Relaxed point defects in InGaLi2Mg8O12 (C2/m)

Each is one defect in a periodic cell, named by the atoms that it adds and removes. Nearby atoms may have rearranged, and its site needn't be the most stable one. Unless it was free, the lattice is the bulk crystal's, which may come from another functional.

One interstitial H atom (Ga5HIn5Li10Mg40O60, charge +1), loosely relaxed in r2SCAN+rVV10:
121
Lattice="-6.2794 -4.1633 6.39 2.0934 -8.3266 -6.39 6.2785 -8.3266 6.3902" pbc="T T T"
O 2.108 -8.315 -4.233
Mg 0.028 -10.432 -2.164
O 2.099 -10.421 -2.19
O 2.091 -6.243 -2.188
Mg 2.075 -12.498 -2.089
O 4.185 -12.499 -2.135
Mg 4.19 -10.402 -2.129
O -0.008 -8.33 -2.145
Mg 2.115 -8.34 -2.097
Mg -0.029 -6.225 -2.11
Li -1.999 -10.433 -0.374
O 4.18 -14.664 0.002
Li 6.226 -14.584 -0.012
O -2.005 -12.461 0.001
Ga 0.007 -12.498 -0.003
O 2.006 -12.491 0.011
In 4.186 -12.496 0.005
O -0.016 -10.494 -0.006
Li 2.108 -10.414 -0.011
O 4.19 -10.327 -0.001
O -2.162 -8.36 0.023
In 0.01 -8.323 0.002
O 2.181 -8.333 -0.004
Ga 4.189 -8.338 0.014
O -0.003 -6.161 0.007
Li 2.09 -6.245 0.024
Ga -0.002 -4.162 0.007
O 2.011 -4.169 0.008
O 0.008 -2.167 0.005
In 0.001 -0.01 0.007
H -2.547 -10.361 1.31
O 4.174 -16.659 2.06
Mg 6.237 -16.672 2.106
Mg 0.011 -14.567 2.145
Mg 4.17 -14.594 2.143
Mg -2.063 -12.585 2.104
O -0.013 -12.488 2.057
Mg 2.075 -12.502 2.111
O 4.185 -12.491 2.149
Mg 6.283 -12.477 2.101
Mg 0.074 -10.432 2.12
Mg 4.185 -10.391 2.145
O -4.184 -8.342 2.079
O -0.006 -8.336 2.144
Mg 2.123 -8.324 2.098
O 4.185 -8.33 2.067
Mg -2.109 -8.226 2.125
Mg 0.009 -6.219 2.144
Mg -2.07 -4.164 2.088
O -0.002 -4.167 2.063
Mg 2.073 -4.172 2.113
Mg 0.001 -2.114 2.139
O -2.089 -14.587 2.194
O 2.09 -14.588 2.197
O 6.236 -14.568 2.207
Mg -4.353 -10.395 2.204
O -2.096 -10.415 2.169
O 2.103 -10.403 2.192
O 2.096 -6.259 2.196
O -2.095 -6.221 2.197
O -2.088 -2.092 2.182
O 4.192 -18.731 4.17
O 0 -14.57 4.208
O 4.173 -14.583 4.213
O 2.079 -12.491 4.249
O -0.037 -10.42 4.16
O 4.187 -10.401 4.207
O -2.103 -8.342 4.235
O -4.186 -6.256 4.205
O 4.2 -6.261 4.222
O -0.005 -6.244 4.202
Mg 0.025 -16.661 4.292
Mg 4.161 -16.641 4.28
Mg 2.087 -14.599 4.26
O -2.094 -12.483 4.308
Mg -0.026 -12.493 4.299
Mg 4.202 -12.488 4.288
O 6.28 -12.494 4.336
Mg -2.109 -10.431 4.323
Mg 2.093 -10.392 4.257
Mg 6.274 -10.431 4.257
Mg -4.213 -8.323 4.309
Mg 0.021 -8.332 4.284
O 2.095 -8.332 4.332
Mg 4.164 -8.334 4.303
Mg 2.089 -6.27 4.257
Mg -2.09 -6.219 4.262
Mg -4.161 -4.189 4.262
O -2.09 -4.161 4.334
O 2.101 -16.674 4.353
O 0.098 -16.685 6.397
Ga 2.102 -16.655 6.402
O 2.096 -14.669 6.401
Li 0 -14.576 6.388
Li 4.184 -14.558 6.379
O -0.087 -12.49 6.392
In 2.093 -12.496 6.393
O 4.267 -12.491 6.384
O -2.098 -10.5 6.398
Li -0.003 -10.413 6.421
Li 4.185 -10.414 6.387
O 2.086 -10.323 6.385
In -2.096 -8.325 6.395
O 0.075 -8.335 6.38
Ga 2.085 -8.33 6.389
O 4.108 -8.317 6.405
Li -4.188 -6.264 6.379
Li 0.001 -6.25 6.383
O -2.098 -6.162 6.391
O 2.23 -18.66 6.489
Mg 2.08 -14.587 8.533
Mg -0.024 -12.496 8.494
O 2.094 -12.493 8.532
Mg -2.093 -10.433 8.535
Mg 2.091 -10.395 8.513
O -2.086 -8.336 8.54
Mg 0.018 -8.333 8.476
O -0.002 -14.583 8.585
O -0.003 -10.406 8.573
O 0.001 -12.485 10.644
Mg -0.002 -10.397 10.615

One interstitial H atom (Ga5HIn5Li10Mg40O60, charge -1), loosely relaxed in r2SCAN+rVV10:
121
Lattice="-6.2794 -4.1633 6.39 2.0934 -8.3266 -6.39 6.2785 -8.3266 6.3902" pbc="T T T"
Mg 2.094 -10.426 -4.236
O 2.098 -8.333 -4.236
O 2.093 -10.412 -2.18
O 2.122 -6.233 -2.219
Mg 2.069 -12.491 -2.1
O 4.182 -12.486 -2.143
Mg -0.006 -10.418 -2.123
Mg 4.181 -10.386 -2.136
O -0.007 -8.325 -2.12
Mg 2.111 -8.317 -2.097
Mg 0.024 -6.199 -2.144
O -2.386 -8.502 -0.124
O 0.186 -5.962 -0.145
O 4.188 -14.655 0.011
Li 2.096 -14.562 0.002
Li 6.267 -14.591 0.011
O -2.013 -12.485 -0.001
Ga 0.002 -12.469 0.005
O 2.015 -12.482 0.011
In 4.18 -12.491 0.001
O 0.005 -10.477 0.01
Li -2.118 -10.415 -0.017
Li 2.087 -10.402 0.005
O 4.186 -10.323 -0.001
In -0.007 -8.306 0.041
O 2.173 -8.329 -0.004
Ga 4.18 -8.322 -0.001
Li 2.105 -6.212 -0.025
Ga 0.028 -4.118 -0.021
O -0.005 -2.165 0.002
In -0.006 -0.012 0.003
H -1.04 -7.28 0.902
O 4.18 -16.657 2.067
Mg 6.258 -16.654 2.124
Mg 4.188 -14.593 2.145
Mg -0.003 -14.547 2.136
Mg -2.07 -12.483 2.096
O -0.001 -12.486 2.067
Mg 2.078 -12.494 2.112
O 4.198 -12.497 2.143
Mg 6.305 -12.484 2.106
Mg -4.179 -10.383 2.127
Mg 4.19 -10.393 2.141
O -4.194 -8.322 2.064
Mg -2.092 -8.318 2.059
Mg 2.124 -8.344 2.11
O 4.178 -8.329 2.063
Mg -0.004 -6.255 2.123
Mg -2.068 -4.154 2.092
O 0 -4.154 2.075
Mg 2.066 -4.162 2.092
O -2.095 -14.553 2.197
O 2.094 -14.573 2.188
O 6.275 -14.569 2.194
O -2.08 -10.417 2.184
Mg 0.025 -10.427 2.175
O 2.128 -10.435 2.202
O 2.097 -6.25 2.19
O -2.092 -2.086 2.2
O 0.152 -8.439 2.333
O -2.154 -6.161 2.279
O 4.175 -18.751 4.175
O -0.01 -14.561 4.197
O 4.185 -14.585 4.206
O 2.094 -12.5 4.246
Mg -2.085 -10.42 4.244
O 4.189 -10.397 4.205
Mg 6.279 -10.417 4.232
O -2.089 -8.32 4.248
Mg 2.083 -6.27 4.248
O 4.169 -6.258 4.194
O -4.202 -6.235 4.216
O 0.005 -6.228 4.215
Mg 0.006 -16.656 4.264
O 2.044 -16.658 4.253
Mg 4.134 -16.676 4.289
Mg 2.085 -14.601 4.251
O -2.093 -12.491 4.333
Mg -0.023 -12.499 4.311
Mg 4.219 -12.487 4.285
O 6.285 -12.443 4.252
O 0.006 -10.459 4.252
Mg 2.096 -10.396 4.263
Mg -4.2 -8.314 4.286
Mg 0.041 -8.34 4.304
Mg 4.163 -8.327 4.312
Mg -2.093 -6.213 4.274
Mg -4.165 -4.162 4.279
O 2.122 -8.332 4.383
O -2.09 -4.143 4.359
Li 4.187 -14.579 6.317
O 2.005 -18.711 6.388
O 0.074 -16.654 6.378
Ga 2.043 -16.68 6.37
O 2.079 -14.653 6.38
Li -0.003 -14.566 6.399
O -0.092 -12.499 6.402
In 2.093 -12.5 6.391
O 4.264 -12.482 6.379
O -2.097 -10.494 6.391
Li -0.004 -10.422 6.384
Li 4.177 -10.413 6.395
O 2.092 -10.333 6.403
In -2.079 -8.316 6.388
O 0.088 -8.326 6.397
Ga 2.1 -8.332 6.401
O 4.096 -8.345 6.416
O -4.208 -8.242 6.392
Li -4.166 -6.23 6.382
O -2.079 -6.135 6.399
Mg 2.092 -14.587 8.534
Mg -0.028 -12.485 8.491
O 2.082 -12.48 8.532
Mg -2.103 -10.427 8.523
Mg 2.085 -10.397 8.524
O -2.098 -8.321 8.53
Mg 0.01 -8.329 8.494
O -0.004 -14.566 8.562
O -0.013 -10.406 8.572
O -0.017 -12.494 10.63
Mg -0.017 -10.393 10.638
